Relaxed structures: I4/mmm MoSi2(110) on Cmc21 SrBi2Ta2O9(100)

5 cells of MoSi2(110) on 3 of SrBi2Ta2O9(100), with [001] along [01-1]; the film is strained by +3.7% and +0.0% in the plane and −0.3% along its normal. The learned potential PET-MAD placed the film on the substrate, for up to three pairs of terminations. DFT then relaxed up to 6 Å on each side of the interface, with the rest of the substrate held and the rest of the film rigid, and the same atoms of each slab alone.

The strained slab of I4/mmm MoSi2(110) alone (30 Mo and 60 Si atoms), relaxed in r2SCAN+rVV10:
90
Lattice="5.518 5.5331 0 -11.036 5.5331 0 0 0 25.6" pbc="T T F"
Si -1.371 2.062 7.176
Si -4.029 2.733 7.176
Si 3.043 3.168 7.176
Si 0.386 3.839 7.176
Si 4.8 4.946 7.176
Si -4.682 5.381 7.176
Si -7.339 6.053 7.176
Si -0.267 6.488 7.176
Si -2.925 7.159 7.176
Si -3.578 9.808 7.176
Mo 1.163 1.291 7.253
Mo -6.562 3.504 7.253
Mo -2.148 4.611 7.253
Mo 2.266 5.717 7.253
Mo -5.459 7.93 7.253
Si 0.259 0.384 9.398
Si 2.066 2.198 9.398
Mo -0.493 2.951 9.44
Si -3.052 3.703 9.398
Mo 3.921 4.057 9.44
Si -5.659 4.411 9.398
Si 1.363 4.81 9.398
Mo -8.218 5.164 9.44
Si -1.245 5.518 9.398
Mo -3.804 6.27 9.44
Si 3.17 6.624 9.398
Si -6.363 7.023 9.398
Mo 0.611 7.377 9.44
Si -1.948 8.13 9.398
Si -4.556 8.838 9.398
Mo 1.163 1.291 11.67
Si -1.404 2.035 11.669
Si -3.995 2.76 11.669
Si 3.01 3.141 11.669
Mo -6.562 3.504 11.67
Si 0.419 3.867 11.669
Mo -2.148 4.611 11.67
Si 4.834 4.973 11.669
Si -4.715 5.354 11.669
Mo 2.266 5.717 11.67
Si -7.306 6.08 11.669
Si -0.301 6.461 11.669
Si -2.892 7.187 11.669
Mo -5.459 7.931 11.67
Si -3.612 9.781 11.669
Si 0.259 0.378 13.919
Si 2.067 2.207 13.919
Mo -0.493 2.95 13.918
Si -3.051 3.698 13.919
Mo 3.922 4.057 13.918
Si -5.659 4.42 13.919
Si 1.363 4.805 13.919
Mo -8.218 5.163 13.918
Si -1.244 5.526 13.919
Mo -3.804 6.27 13.918
Si 3.17 6.633 13.919
Si -6.362 7.018 13.919
Mo 0.611 7.376 13.918
Si -1.948 8.125 13.919
Si -4.555 8.846 13.919
Mo 1.165 1.289 16.135
Mo -6.56 3.503 16.135
Mo -2.146 4.609 16.135
Mo 2.268 5.716 16.135
Mo -5.457 7.929 16.135
Si -1.4 2.038 16.176
Si -3.995 2.758 16.174
Si 3.015 3.145 16.176
Si 0.419 3.864 16.174
Si 4.834 4.971 16.174
Si -4.711 5.358 16.176
Si -7.306 6.078 16.174
Si -0.296 6.465 16.176
Si -2.891 7.184 16.174
Si -3.607 9.784 16.176
Mo -0.485 2.949 18.308
Mo 3.929 4.055 18.308
Mo -8.211 5.162 18.308
Mo -3.796 6.268 18.308
Mo 0.618 7.375 18.308
Si 0.272 0.391 18.391
Si 2.065 2.187 18.391
Si -3.039 3.711 18.391
Si -5.66 4.4 18.391
Si 1.375 4.817 18.391
Si -1.246 5.506 18.391
Si 3.168 6.613 18.391
Si -6.35 7.03 18.391
Si -1.935 8.137 18.391
Si -4.557 8.826 18.391
